Relaxed structures from a DFT study of these cases:
- a full inhibitor layer of trichloro(propyl)silane (bound by Si(nPr)Cl3 + H* → SiC3H7Cl2* + HCl) on amorphous SiO2 with 4.1 OH per nm²
- an inhibitor layer of trichloro(propyl)silane (bound by Si(nPr)Cl3 + H* → SiC3H7Cl2* + HCl) on amorphous SiO2 with 4.1 OH per nm²

They can include metastable forms and reference structures, such as a clean host or a free molecule. Learned potentials proposed many of the starting structures, and made any amorphous part.

A slab (H12O60Si29), relaxed in r2SCAN+rVV10 with the first 34 atoms held:
101
Lattice="12.0481 0 0 -0.1842 12.0409 0 0 0 30" pbc="T T F"
H 6.495 8.504 6
H 1.397 2.37 6.221
H 5.891 4.253 6.189
H 11.44 11.547 6.235
O 0.269 11.591 6.618
O 0.771 2.226 6.933
O 8.161 3.645 7.092
H 10.633 4.226 7.212
Si 6.606 3.958 7.436
Si 6.571 8.685 7.449
Si 0.771 0.764 7.654
O 7.192 10.182 7.744
H 2.94 4.14 7.884
Si 9.444 3.98 8.027
O 5.941 2.668 8.148
O 7.549 7.546 8.092
O 5.076 8.57 8.086
O 2.237 0.405 8.21
O 6.488 5.182 8.481
O 9.145 0.083 8.704
O 11.695 0.874 8.784
O 9.067 5.368 8.81
O 3.884 10.753 8.875
O 9.703 2.679 8.951
Si 7.654 6.183 8.968
Si 7.948 10.878 9.001
Si 3.326 0.06 9.346
Si 10.2 1.178 9.301
Si 4.285 9.267 9.312
O 8.806 9.659 9.647
O 2.968 8.441 9.835
O 6.863 11.426 10.101
O 5.329 9.28 10.562
O 2.308 11.819 10.685
Si 3.012 4.295 9.331
O 3.006 5.891 9.462
O 4.471 1.165 9.661
Si 5.366 2.516 9.669
O 4.383 3.747 9.987
O 1.805 3.594 10.159
O 7.318 6.419 10.535
Si 2.851 7.021 10.574
O 6.53 2.626 10.808
O 10.35 1.091 10.902
Si 9.201 9.471 11.213
O 1.41 6.79 11.288
O 10.691 9.985 11.492
O 11.73 3.269 11.561
O 4.136 7.029 11.577
Si 1.298 3.309 11.674
O 8.999 7.958 11.713
Si 7.111 11.489 11.705
O 9.046 3.177 11.781
Si 10.453 2.353 11.922
Si 4.96 8.403 11.91
O 7.962 0.863 12.038
Si 7.61 2.437 12.009
Si 7.652 7.084 11.963
Si 2.016 0.281 12.143
O 8.188 10.364 12.101
O 1.953 1.914 12.219
O 0.342 11.777 12.373
O 6.407 8.002 12.49
O 1.689 4.571 12.651
O 5.871 11.317 12.729
Si 1.181 6.12 12.753
O 3.965 9.258 12.846
Si 11.436 10.564 12.803
O 7.931 6.048 13.166
O 2.775 11.627 13.268
O 10.721 1.808 13.41
O 11.715 6.148 13.357
O 0.24 9.303 13.353
O 7.13 2.765 13.519
O 1.97 7.167 13.729
O 10.372 11.206 13.867
Si 3.378 10.281 13.956
Si 1.185 8.459 14.368
Si 5.96 11.279 14.381
Si 10.3 0.667 14.475
H 8.032 10.433 14.542
Si 8.241 6.468 14.718
O 9.707 7.191 14.726
O 8.749 0.946 14.814
Si 11.202 6.63 14.84
O 6.229 0.733 14.947
Si 7.385 1.857 14.869
O 2.291 9.504 14.883
O 7.141 10.267 14.869
O 4.582 10.673 14.938
H 7.04 8.35 15.137
O 7.122 7.411 15.365
O 0.16 7.773 15.432
O 8.367 5.116 15.619
O 11.226 0.741 15.799
O 11.149 5.355 15.866
H 9.257 4.98 15.98
H 7.548 3.708 16.055
O 7.326 2.764 16.18
H 11.902 5.199 16.438
H 10.987 1.359 16.491

A slab (C9Cl6H30O60Si32), relaxed in r2SCAN+rVV10 with the first 34 atoms held:
137
Lattice="12.0481 0 0 -0.1842 12.0409 0 0 0 30" pbc="T T F"
H 6.495 8.504 6
H 1.397 2.37 6.221
H 5.891 4.253 6.189
H 11.44 11.547 6.236
O 0.269 11.591 6.618
O 0.771 2.226 6.933
O 8.161 3.645 7.092
H 10.633 4.226 7.212
Si 6.606 3.958 7.436
Si 6.571 8.685 7.449
Si 0.771 0.764 7.654
O 7.192 10.182 7.744
H 2.94 4.14 7.884
Si 9.444 3.98 8.027
O 5.941 2.668 8.148
O 7.549 7.546 8.092
O 5.076 8.57 8.086
O 2.237 0.405 8.21
O 6.488 5.182 8.481
O 9.145 0.083 8.704
O 11.695 0.874 8.784
O 9.067 5.368 8.81
O 3.884 10.753 8.875
O 9.703 2.679 8.951
Si 7.654 6.183 8.968
Si 7.948 10.878 9.001
Si 3.326 0.06 9.346
Si 10.2 1.178 9.301
Si 4.285 9.267 9.312
O 8.806 9.659 9.647
O 2.968 8.441 9.835
O 6.863 11.426 10.101
O 5.329 9.28 10.562
O 2.308 11.819 10.685
Si 3.005 4.296 9.328
O 2.992 5.892 9.454
O 4.468 1.167 9.661
Si 5.358 2.522 9.666
O 4.376 3.753 9.985
O 1.8 3.589 10.151
O 7.323 6.449 10.525
Si 2.85 7.02 10.569
O 6.524 2.643 10.798
O 10.337 1.101 10.903
Si 9.179 9.478 11.224
O 1.415 6.792 11.293
O 11.725 3.287 11.545
O 10.659 10.012 11.516
O 4.146 7.024 11.554
Si 1.294 3.312 11.667
Si 7.084 11.509 11.701
O 9.033 3.179 11.775
O 9 7.969 11.753
Si 10.448 2.372 11.917
Si 4.982 8.383 11.914
Si 7.589 2.464 12.009
Si 7.675 7.056 11.975
Si 1.995 0.28 12.132
O 7.923 0.884 12.058
O 8.155 10.373 12.107
O 1.945 1.913 12.209
O 0.312 11.803 12.361
O 6.42 7.952 12.518
O 1.704 4.57 12.642
O 5.819 11.332 12.689
Si 1.181 6.115 12.754
Si 11.408 10.6 12.819
O 3.999 9.228 12.879
O 7.993 5.913 13.056
O 2.732 11.586 13.25
O 11.712 6.118 13.349
O 10.763 1.819 13.392
O 0.224 9.351 13.373
O 7.07 2.831 13.505
O 1.929 7.185 13.737
O 10.362 11.247 13.899
Si 3.373 10.264 13.953
H 7.92 10.311 14.237
Cl 4.746 5.613 14.325
Si 5.933 11.334 14.343
Si 1.142 8.473 14.379
Si 10.274 0.724 14.467
H 3.691 1.609 14.527
H 3.461 3.353 14.633
O 9.247 4.201 14.622
Si 8.558 5.671 14.554
O 8.727 1.037 14.748
Si 7.358 1.903 14.824
O 7.165 10.412 14.827
O 6.182 0.801 14.875
H 1.278 2.232 14.862
Si 11.29 6.5 14.889
O 9.703 6.788 14.899
O 2.285 9.491 14.893
O 4.553 10.743 14.928
C 3.392 2.42 15.189
H 10.011 4.121 15.21
H 6.01 8.521 15.312
O 0.089 7.793 15.423
O 7.382 5.834 15.642
C 1.98 2.203 15.703
H 2.11 0.038 15.788
O 11.111 0.945 15.818
O 11.626 5.196 15.817
Si 5.841 6.239 15.936
H 4.114 2.456 16.008
H 4.496 8.204 16.137
O 7.277 2.723 16.211
C 5.577 8.034 16.191
C 1.83 0.868 16.446
H 1.689 3.027 16.364
H 11.917 5.336 16.72
H 8.189 8.835 16.743
Si 0.101 0.597 17.005
H 2.511 0.819 17.302
H 5.927 9.736 17.441
C 6.153 8.665 17.465
Cl 5.203 5.216 17.591
C 7.655 8.473 17.624
Cl 11.637 10.707 17.6
Si 7.418 2.297 17.779
H 7.915 7.42 17.762
Cl 8.35 0.47 17.92
H 9.339 3.665 18.103
H 5.633 8.258 18.337
H 7.874 4.545 18.51
H 8.027 9.024 18.489
Cl 11.729 1.863 18.567
Cl 5.568 1.983 18.602
C 8.392 3.59 18.655
C 8.668 3.34 20.138
H 10.515 4.469 20.227
H 9.148 2.365 20.26
H 9.081 5.407 20.647
H 7.72 3.288 20.681
C 9.551 4.425 20.74
H 9.745 4.243 21.798
